Relaxed structures from a DFT study of randomly placed Pd vacancies in Pd2Si (P-62m); 5.8 per 100 lattice sites, or 9% of the Pd sites

They can include metastable forms, forms that only their symmetry keeps from distorting, and reference structures, such as a clean host or a free molecule. Many lattices were held, and may come from another functional. Learned potentials proposed many of the starting structures, and made any amorphous part.

A periodic cell (115 Pd and 63 Si atoms), relaxed in PBEsol with the lattice free:
178
Lattice="0.0113 -11.2712 6.6332 -9.729 5.6465 6.6351 -9.7133 -5.6249 -9.9481" pbc="T T T"
Si -9.67 -5.47 -8.357
Pd -8.767 -7.118 -6.78
Si -9.661 -9.375 -6.674
Si -13.008 -3.774 -6.748
Pd -11.39 -5.535 -6.614
Pd -8.853 -4.053 -6.596
Pd -10.443 -11.036 -5.106
Pd -10.875 -7.923 -5.116
Pd -13.708 -5.6 -5.088
Si -9.638 -5.687 -5.031
Pd -7.156 -5.652 -5.022
Pd -14.288 -2.254 -5.013
Pd -7.539 -8.982 -4.924
Pd -11.461 -5.617 -3.454
Pd -11.997 -1.55 -3.492
Pd -12.113 -9.716 -3.373
Si -12.98 -7.497 -3.445
Pd -4.976 -5.588 -3.351
Pd -8.899 -4.091 -3.391
Si -12.942 -3.752 -3.425
Si -6.512 -3.729 -3.359
Si -9.656 -1.833 -3.35
Si -9.609 -13.174 -3.282
Pd -8.184 -11.23 -3.339
Si -9.697 -9.359 -3.285
Si -6.452 -7.486 -3.313
Pd -8.862 -7.103 -3.266
Pd -15.284 -4.195 -3.228
Si -16.182 -1.9 -3.205
Si -3.239 -1.858 -3.197
Pd -18.593 -1.527 -3.188
Pd -7.566 -13.569 -1.869
Si -6.268 -11.25 -1.934
Pd -7.514 -8.999 -1.781
Pd -16.947 0.225 -1.793
Pd -10.874 -14.63 -1.743
Pd -10.415 -11.236 -1.675
Pd -14.174 -8.95 -1.653
Pd -11.105 -7.77 -1.685
Si -16.233 -5.739 -1.677
Si -9.8 -5.552 -1.673
Pd -17.483 -3.545 -1.668
Pd -11.092 -3.431 -1.698
Si -12.832 -0.126 -1.662
Si -12.898 -11.257 -1.648
Pd -7.186 -5.506 -1.624
Pd -4.565 -3.474 -1.625
Pd -14.039 -2.29 -1.646
Pd -7.933 -2.092 -1.518
Pd -10.316 -0.076 -1.509
Pd -8.084 -11.241 -0.187
Si -9.628 -13.081 -0.057
Pd -5.571 -12.692 -0.104
Pd -5.53 -9.822 -0.067
Si -9.664 -9.381 -0.101
Pd -8.898 -7.128 -0.054
Pd -15.258 -4.232 -0.065
Si -16.14 -1.933 -0.139
Pd -14.683 0.034 -0.107
Pd -14.704 -11.227 -0.022
Pd -12.066 -9.732 0.037
Si -16.196 -9.356 -0.014
Si -12.962 -7.498 0.03
Si -6.466 -7.537 0.041
Pd -11.495 -5.638 0.037
Pd -2.36 -4.162 -0.006
Si -3.255 -1.927 -0.012
Pd -5.663 -1.582 0.048
Pd -12.012 -12.847 0.087
Pd -15.314 -7.1 0.078
Pd -17.834 -5.675 0.133
Pd -4.966 -5.626 0.147
Pd -8.965 -4.125 0.102
Si -12.93 -3.759 0.075
Si -6.547 -3.792 0.064
Pd -1.754 -0.028 0.067
Si -9.665 -1.808 0.173
Pd -12.049 -1.531 0.177
Pd -7.735 -13.386 1.633
Si -12.952 -11.261 1.636
Pd -10.298 -11.23 1.583
Si -6.446 -11.248 1.644
Pd -7.756 -9.046 1.636
Si -12.989 0.147 1.609
Pd -10.327 0.152 1.583
Pd -14.239 2.302 1.636
Pd -3.857 -11.286 1.666
Pd -4.499 -7.934 1.705
Pd -7.272 -5.706 1.719
Pd -14.396 -2.224 1.692
Si -6.569 -0.113 1.683
Pd -16.905 -11.243 1.774
Pd -14.245 -9.031 1.767
Pd -17.395 -7.903 1.842
Pd -11.025 -7.765 1.788
Si -9.792 -5.67 1.828
Si -16.059 -5.576 1.846
Si -3.111 -5.524 1.801
Pd -1.398 -2.316 1.834
Pd -7.724 -2.226 1.766
Pd -4.001 -0.27 1.846
Pd -13.677 -5.582 1.86
Pd -11.107 -3.609 1.873
Pd -4.33 -3.307 1.887
Si -16.158 -9.387 3.246
Si -13.027 -7.475 3.223
Pd -4.95 -5.676 3.245
Si -6.449 -3.78 3.249
Pd -12.162 -1.442 3.19
Pd -5.692 1.526 3.164
Si -13.141 -3.7 3.274
Si -9.784 -1.884 3.263
Pd -5.647 -12.76 3.403
Pd -14.616 -11.339 3.364
Pd -8.157 -11.22 3.358
Pd -12.022 -9.813 3.369
Pd -5.645 -9.806 3.394
Si -9.688 -9.386 3.364
Si -3.244 -9.417 3.416
Si -6.502 -7.545 3.355
Pd -2.31 -7.199 3.367
Pd -8.217 -0.049 3.412
Pd -12.088 1.54 3.353
Si -9.693 1.885 3.397
Pd -8.894 -7.152 3.493
Pd -8.866 -4.074 3.48
Si -3.18 -1.903 3.472
Pd -13.55 -5.606 4.732
Pd -14.298 -8.921 4.764
Pd -4.551 -3.401 4.788
Pd -11.289 -7.547 4.915
Si -3.215 -5.538 4.863
Pd -11.292 -3.55 4.939
Pd -14.304 -2.207 4.897
Si -6.4 0.025 4.889
Pd -3.953 -11.298 5.049
Pd -4.551 -7.841 5.015
Si -10.049 -5.561 4.96
Pd -7.11 -5.602 4.989
Pd -10.483 -0.151 4.963
Si -13.018 -0.036 4.996
Pd -7.678 2.279 4.995
Pd -10.94 3.427 5.015
Pd -1.038 -9.072 5.147
Si -6.565 -11.276 5.151
Pd -7.788 -9.16 5.169
Pd -12.138 -9.685 6.512
Pd -8.973 -7.076 6.535
Pd -2.311 -7.075 6.526
Pd -8.922 -4.069 6.479
Pd -5.636 -1.511 6.533
Pd -8.2 -0.082 6.485
Si -3.185 -9.358 6.587
Si -16.169 -9.322 6.625
Si -9.777 -9.345 6.577
Si -12.95 -7.355 6.628
Pd -4.915 -5.591 6.639
Si -6.482 -3.759 6.607
Si -9.706 1.817 6.565
Si -6.507 -7.52 6.674
Si -12.919 -3.845 6.709
Si -9.79 -1.877 6.667
Pd -12.156 -1.487 6.728
Pd -5.572 -9.804 6.779
Pd -7.938 -9.204 8.155
Pd -11.157 -7.678 8.218
Si -9.813 -5.604 8.201
Pd -7.224 -5.614 8.207
Pd -11.046 -3.526 8.235
Pd -7.751 -2.244 8.233
Pd -4.403 -7.812 8.274
Pd -10.391 0.106 8.393
Si -6.51 -7.483 9.839
Pd -8.874 -7.111 9.902
Pd -8.838 -4.141 9.96
Pd -11.413 -5.593 10.058
Si -9.67 -1.875 10.062
Si -9.629 -5.611 11.738

A periodic cell (115 Pd and 63 Si atoms), relaxed in PBEsol with the lattice free:
178
Lattice="-9.728 5.5993 -6.7287 -6.4856 -11.1938 -3.3605 -6.4743 -0.0051 13.4378" pbc="T T T"
Si -16.121 -5.591 -8.411
Pd -13.712 -5.537 -8.369
Pd -14.334 -2.278 -8.291
Pd -11.979 -1.508 -6.901
Si -12.971 -3.694 -6.843
Si -12.97 -7.394 -6.678
Pd -11.431 -5.502 -6.703
Pd -11.931 1.487 -6.597
Si -16.189 -5.451 -5.189
Pd -13.726 -5.328 -5.18
Pd -14.197 -2.313 -5.23
Pd -10.987 -7.822 -5.072
Si -12.85 -0.122 -5.133
Pd -7.914 2.275 -5.143
Si -9.703 -5.684 -5.031
Pd -15.362 -7.022 -3.483
Pd -11.483 -5.595 -3.459
Pd -14.623 -0.044 -3.476
Pd -12.053 1.46 -3.502
Si -12.986 -7.461 -3.415
Si -6.453 -7.474 -3.366
Pd -17.912 -5.566 -3.438
Pd -8.893 -4.139 -3.414
Si -6.468 -3.757 -3.377
Si -16.189 -1.834 -3.38
Pd -12.102 -1.537 -3.413
Pd -5.644 -1.506 -3.386
Pd -8.285 0.034 -3.416
Pd -5.68 1.502 -3.423
Pd -8.866 4.139 -3.375
Si -9.734 -9.393 -3.334
Pd -8.841 -7.181 -3.274
Pd -15.364 -4.061 -3.332
Si -13.002 -3.742 -3.342
Si -9.734 -1.889 -3.311
Si -9.737 1.916 -3.301
Pd -11.066 3.423 -1.779
Pd -11.035 -7.803 -1.662
Pd -20.144 -5.623 -1.717
Si -16.229 -5.61 -1.693
Pd -13.66 -5.625 -1.688
Si -9.781 -5.618 -1.711
Pd -7.148 -5.615 -1.704
Pd -17.533 -3.41 -1.667
Pd -11.041 -3.435 -1.735
Pd -4.229 -3.318 -1.746
Pd -7.765 -2.21 -1.733
Si -12.997 -0.002 -1.671
Pd -10.457 -0.005 -1.717
Si -6.508 -0.007 -1.714
Pd -3.921 0.006 -1.684
Pd -7.766 2.185 -1.686
Pd -14.363 -2.046 -1.573
Pd -14.353 2.03 -1.622
Pd -8.812 -7.11 -0.077
Pd -8.866 -4.124 -0.052
Si -6.479 -3.754 -0.051
Si -12.996 3.731 -0.051
Si -9.713 -9.337 0.007
Si -12.971 -7.463 0.049
Si -6.43 -7.459 -0.023
Pd -15.367 -7.088 0.019
Pd -17.971 -5.584 0.036
Pd -4.897 -5.555 -0.043
Pd -15.381 -4.105 0
Si -19.44 -3.69 0.002
Si -13.008 -3.727 0.019
Si -9.743 -1.894 -0.025
Si -16.221 -1.787 -0.025
Pd -12.123 -1.521 0.004
Pd -5.646 -1.526 -0.027
Pd -8.237 -0.043 0.013
Pd -12.119 1.502 -0.026
Pd -5.64 1.469 -0.009
Si -9.723 1.884 -0.014
Pd -11.451 -5.567 0.059
Si -3.211 -1.887 0.063
Pd -1.674 -0.072 0.115
Pd -7.604 -8.946 1.537
Pd -10.93 -7.814 1.65
Pd -14.409 -2.019 1.576
Si -13.088 0.009 1.599
Pd -14.361 2.064 1.563
Pd -7.766 2.245 1.635
Pd -11.005 3.423 1.647
Si -16.244 -5.584 1.712
Pd -13.685 -5.585 1.697
Si -9.647 -5.549 1.72
Pd -7.198 -5.471 1.71
Pd -17.531 -3.356 1.726
Pd -4.448 -3.382 1.653
Pd -10.467 0.007 1.678
Si -6.5 -0.03 1.679
Pd -3.953 -0.005 1.674
Pd -20.203 -5.832 1.82
Pd -10.836 -3.367 1.777
Pd -7.813 -2.304 1.798
Pd -16.88 0.066 1.771
Pd -1.68 0.034 3.216
Pd -12.079 -9.729 3.311
Si -9.711 -9.332 3.339
Si -12.955 -7.486 3.342
Pd -11.425 -5.614 3.331
Si -6.481 -3.767 3.311
Si -19.494 -3.728 3.345
Si -9.741 -1.859 3.331
Si -3.211 -1.883 3.299
Pd -12.198 -1.48 3.324
Pd -8.244 0.022 3.329
Pd -12.193 1.502 3.327
Si -9.781 1.876 3.332
Si -12.981 3.742 3.331
Pd -15.345 4.084 3.321
Pd -15.343 -7.1 3.384
Pd -8.815 -7.081 3.351
Pd -17.93 -5.537 3.427
Pd -15.359 -4.077 3.372
Si -12.951 -3.744 3.352
Si -16.184 -1.843 3.405
Pd -5.605 -1.536 3.361
Pd -5.644 1.473 3.371
Si -16.265 1.874 3.366
Pd -18.514 -1.495 3.544
Pd -14.74 0.063 3.501
Si -9.667 -5.526 4.949
Pd -10.845 -3.369 4.907
Pd -7.835 -2.317 4.868
Pd -14.186 -9.037 5.033
Pd -13.629 -5.571 5.036
Pd -7.115 -5.49 4.983
Si -6.517 -0.05 5.01
Pd -3.909 -0.062 4.991
Pd -10.461 0.033 5.028
Si -19.262 0.17 5.007
Pd -17.475 -7.77 5.06
Pd -10.987 -7.806 5.063
Si -16.194 -5.57 5.058
Pd -14.304 -2.191 5.092
Si -12.973 0.013 5.096
Pd -7.788 2.171 5.061
Pd -11.037 3.39 5.067
Pd -14.264 2.339 5.19
Si -12.897 -7.468 6.739
Pd -15.284 -7.13 6.702
Pd -8.827 -7.009 6.708
Pd -11.388 -5.543 6.736
Pd -8.826 -4.143 6.721
Si -6.464 -3.843 6.714
Si -16.181 -1.945 6.694
Si -9.72 -1.925 6.704
Pd -12.095 -1.562 6.739
Pd -5.685 -1.533 6.696
Pd -8.212 -0.088 6.715
Pd -14.837 0.035 6.675
Si -9.717 1.84 6.748
Si -16.142 2.044 6.716
Pd -12.066 -9.746 6.824
Pd -15.379 -4.159 6.773
Si -12.985 -3.767 6.758
Pd -12.118 1.494 6.784
Si -12.993 3.757 6.85
Pd -10.921 -7.773 8.433
Pd -13.619 -5.656 8.443
Pd -14.37 -2.148 8.379
Si -13.045 -0.028 8.361
Pd -10.407 -0.021 8.413
Si -6.457 0.004 8.398
Pd -14.28 -9.054 8.454
Si -9.612 -5.566 8.533
Pd -10.806 -3.394 8.519
Pd -7.807 -2.307 8.52
Pd -12.127 -9.717 10.087
Si -9.677 -1.875 10.064
Pd -8.154 -0.03 10.108
Si -9.714 1.829 10.059
Pd -11.366 -5.591 10.157
Pd -7.685 -2.306 11.767
Si -6.459 -0.139 11.876

A periodic cell (115 Pd and 63 Si atoms), relaxed in PBEsol with the lattice free:
178
Lattice="-9.6887 5.6134 3.3419 0.0437 11.297 -10.0173 -9.7007 -5.6582 -9.9878" pbc="T T T"
Si -9.491 5.523 -18.287
Pd -11.372 5.697 -16.797
Si -16.062 9.415 -16.761
Si -12.927 7.534 -16.743
Si -9.671 1.88 -16.607
Pd -8.783 7.112 -16.634
Pd -8.769 4.174 -16.457
Pd -14.248 9.191 -15.114
Pd -11.031 7.788 -14.987
Pd -17.451 7.871 -14.96
Pd -7.555 9.032 -15.023
Pd -16.714 11.177 -15.047
Pd -11.122 3.566 -14.915
Pd -13.448 5.532 -14.896
Si -9.861 5.701 -14.917
Si -9.651 1.929 -13.444
Pd -8.797 4.189 -13.435
Pd -15.239 7.109 -13.412
Si -12.879 7.464 -13.403
Si -9.663 9.399 -13.406
Pd -8.8 7.154 -13.33
Si -6.427 7.561 -13.302
Si -16.098 9.358 -13.305
Pd -12.041 9.784 -13.341
Pd -11.936 1.399 -13.239
Si -12.839 3.712 -13.224
Pd -15.216 4.05 -13.196
Pd -5.575 9.836 -13.197
Pd -14.657 11.271 -13.223
Pd -13.437 5.672 -11.79
Pd -11.129 7.646 -11.778
Pd -7.794 2.25 -11.684
Si -16.121 5.634 -11.654
Si -9.737 5.572 -11.738
Pd -14.172 9.006 -11.681
Si -12.846 11.293 -11.656
Pd -14.192 13.555 -11.667
Pd -10.966 3.397 -11.604
Pd -7.058 5.601 -11.618
Pd -4.61 7.688 -11.576
Pd -17.314 7.795 -11.634
Pd -7.908 9.261 -11.613
Pd -10.27 11.323 -11.554
Si -6.625 11.329 -11.579
Pd -13.861 2.182 -11.481
Si -12.648 -0.03 -11.38
Pd -8.26 0.011 -10.136
Si -16.117 1.855 -10.09
Si -9.703 1.891 -10.066
Si -6.427 3.807 -10.07
Pd -15.228 4.104 -10.065
Pd -8.832 7.129 -10.124
Si -6.498 7.517 -10.087
Pd -5.611 9.794 -10.084
Pd -14.675 11.261 -10.111
Pd -14.642 -0.053 -10.046
Pd -5.659 1.516 -10.015
Si -16.104 9.349 -10.031
Si -9.666 9.442 -9.986
Si -3.2 9.432 -9.976
Pd -12.05 9.736 -9.998
Pd -5.608 12.805 -10.048
Pd -8.864 -4.129 -9.867
Si -9.787 -1.867 -9.947
Si -19.349 3.698 -9.928
Pd -8.73 4.155 -9.903
Pd -17.911 5.602 -9.926
Pd -11.368 5.567 -9.917
Pd -15.218 7.088 -9.945
Si -12.852 7.461 -9.933
Pd -12.098 12.789 -9.922
Si -9.716 13.156 -9.902
Si -12.836 3.631 -9.843
Pd -1.629 11.356 -9.808
Pd -10.479 0.04 -8.568
Si -12.865 -0.067 -8.511
Pd -4.653 3.589 -8.502
Si -3.328 5.678 -8.476
Pd -4.642 7.728 -8.508
Pd -14.175 -2.204 -8.36
Si -6.586 0.074 -8.392
Pd -10.861 3.215 -8.438
Pd -7.776 9.098 -8.437
Pd -10.27 11.24 -8.422
Si -6.52 11.249 -8.431
Pd -3.953 11.293 -8.38
Pd -7.802 13.312 -8.436
Pd -7.892 -2.117 -8.304
Pd -14.281 2.071 -8.325
Pd -17.376 3.34 -8.295
Si -16.125 5.546 -8.322
Pd -13.625 5.538 -8.29
Si -9.53 5.718 -8.349
Pd -10.838 7.868 -8.318
Pd -1.099 9.019 -8.328
Pd -14.236 9.15 -8.271
Si -12.993 11.24 -8.28
Pd -11.033 14.821 -8.323
Pd -16.698 0.051 -8.177
Pd -12.022 -1.56 -6.776
Pd -5.578 -1.46 -6.803
Pd -5.589 1.524 -6.78
Pd -8.723 4.093 -6.835
Pd -2.418 4.147 -6.773
Pd -11.35 5.539 -6.791
Si -3.165 9.43 -6.788
Pd -8.742 15.385 -6.786
Pd -12.103 1.418 -6.738
Si -12.927 3.666 -6.663
Si -6.381 3.768 -6.716
Pd -4.919 5.653 -6.696
Pd -2.392 7.172 -6.701
Si -12.908 7.488 -6.737
Pd -12.026 9.757 -6.674
Pd -5.536 9.751 -6.73
Pd -12.015 12.789 -6.716
Pd -5.592 12.767 -6.662
Si -9.625 13.127 -6.701
Si -9.658 -1.894 -6.588
Pd -8.19 0.057 -6.645
Si -16.158 1.809 -6.595
Si -9.704 1.869 -6.647
Pd -15.3 4.079 -6.562
Pd -8.722 7.121 -6.623
Si -6.384 7.503 -6.647
Si -9.629 9.373 -6.566
Pd -8.12 11.233 -6.627
Si -13.015 -0.069 -5.085
Pd -14.283 2.001 -5.074
Si -9.658 5.538 -5.053
Pd -0.666 5.605 -5.051
Pd -13.544 5.689 -5.071
Pd -10.442 -0.048 -5.03
Si -6.388 0.032 -5.006
Pd -3.956 0.006 -4.977
Pd -7.637 2.271 -5.05
Pd -10.956 3.393 -5.047
Pd -4.47 3.433 -4.962
Pd -7.087 5.513 -4.996
Si -3.188 5.628 -4.975
Pd -11.028 7.74 -5.049
Pd -7.584 9.023 -4.967
Si -6.342 11.194 -4.991
Pd -10.377 11.293 -5
Pd -4.472 7.818 -4.935
Pd -8.198 0.02 -3.426
Pd -12.099 1.476 -3.353
Si -16.152 1.887 -3.375
Si -9.723 1.857 -3.4
Pd -8.809 7.101 -3.4
Si -9.689 9.367 -3.436
Pd -8.135 11.261 -3.366
Si -3.249 -1.827 -3.292
Si -3.218 1.957 -3.297
Si -12.916 3.748 -3.321
Si -6.412 3.769 -3.25
Pd -8.829 4.083 -3.315
Pd -11.389 5.593 -3.299
Si -12.904 7.492 -3.327
Si -6.404 7.458 -3.295
Pd -5.619 1.532 -3.19
Pd -2.267 4.21 -3.22
Pd -4.845 5.622 -3.17
Pd -7.171 5.603 -1.667
Pd -10.914 7.906 -1.695
Pd -7.763 9.05 -1.664
Pd -3.84 0.031 -1.576
Pd -10.957 3.381 -1.59
Si -9.664 5.625 -1.647
Pd -7.971 2.074 -1.528
Pd -4.226 3.376 -1.499
Pd -1.322 2.326 -1.435
Si -6.462 3.734 -0.026
Pd -11.402 5.717 -0.003
Si -3.201 1.911 0.137
Pd -8.812 4.172 0.133
Pd -8.82 7.109 0.062
Si -9.754 5.714 1.756
